Relaxed structures: ScOBr on SnS

In the stack, the two sheets are strained by up to about 3% to share a cell.

The stack (Br22O22S18Sc22Sn18), relaxed in r2SCAN+rVV10:
102
Lattice="12.519 0 0 -4.4912 12.3615 0 0 0 26.2785" pbc="T T F"
Sn 6.192 0.213 7.004
Sn 9.864 1.582 7.01
Sn 1.017 2.955 7.001
Sn 4.696 4.331 6.998
Sn 8.37 5.704 7.01
Sn -0.48 7.077 7.008
Sn 3.196 8.451 6.993
Sn 6.873 9.824 7.007
Sn -1.974 11.196 7.007
S 3.741 1.167 7.408
S 7.417 2.535 7.424
S 11.089 3.908 7.422
S 2.242 5.288 7.384
S 5.92 6.663 7.402
S 9.593 8.03 7.432
S 0.748 9.401 7.413
S 4.424 10.778 7.397
S 8.094 12.154 7.415
S 1.152 2.549 9.542
S 4.832 3.913 9.538
S -0.341 6.662 9.55
S 3.332 8.041 9.531
S -1.833 10.778 9.547
S 1.835 12.156 9.545
S 9.996 1.163 9.555
S 8.506 5.283 9.553
S 7.007 9.404 9.551
Sn 3.597 1.586 9.943
Sn 2.119 5.701 9.917
Sn 5.773 7.065 9.937
Sn 4.288 11.176 9.935
Sn -0.071 0.212 9.951
Sn 7.278 2.953 9.965
Sn -1.557 4.33 9.963
Sn -3.062 8.453 9.972
Sn 0.623 9.825 9.953
Br 4.679 0.721 13.473
Br 0.838 1.857 13.458
Br 9.53 2.977 13.461
Br 5.702 4.11 13.456
Br 1.879 5.22 13.491
Br -1.934 6.349 13.455
Br 6.781 7.48 13.477
Br 2.94 8.597 13.452
Br -0.901 9.724 13.466
Br 7.81 10.837 13.462
Br 3.978 11.985 13.476
Sc 0.308 0.168 15.444
Sc 5.186 2.419 15.449
Sc 10.059 4.664 15.444
Sc 6.237 5.788 15.45
Sc -1.41 8.034 15.448
Sc 3.462 10.282 15.449
Sc 9.006 1.298 15.455
Sc 1.361 3.538 15.459
Sc 2.414 6.915 15.453
Sc 7.289 9.162 15.456
Sc -0.36 11.407 15.453
O 10.918 0.732 16.081
O 7.094 1.858 16.086
O 3.274 2.979 16.083
O -0.55 4.102 16.085
O 8.148 5.227 16.082
O 4.326 6.351 16.082
O 0.502 7.474 16.084
O 9.199 8.598 16.086
O 5.374 9.722 16.082
O 1.552 10.845 16.083
O -2.272 11.97 16.083
O 4.657 0.732 16.662
O 0.834 1.853 16.659
O 9.533 2.982 16.661
O 5.712 4.104 16.659
O 1.888 5.227 16.669
O -1.935 6.35 16.656
O 6.761 7.473 16.665
O 2.938 8.599 16.66
O -0.885 9.72 16.66
O 7.812 10.848 16.661
O 3.988 11.969 16.662
Sc 6.568 0.17 17.294
Sc 2.746 1.293 17.295
Sc 11.443 2.418 17.295
Sc 7.622 3.543 17.295
Sc 3.799 4.665 17.294
Sc -0.024 5.788 17.295
Sc 8.674 6.912 17.294
Sc 4.852 8.036 17.295
Sc 1.026 9.16 17.295
Sc -2.796 10.284 17.295
Sc 5.899 11.409 17.294
Br 10.917 0.732 19.275
Br 7.096 1.855 19.276
Br 3.272 2.98 19.275
Br -0.551 4.103 19.277
Br 8.146 5.226 19.276
Br 4.324 6.351 19.275
Br 0.501 7.476 19.276
Br 9.197 8.598 19.276
Br 5.376 9.723 19.275
Br 1.552 10.846 19.276
Br -2.269 11.97 19.277
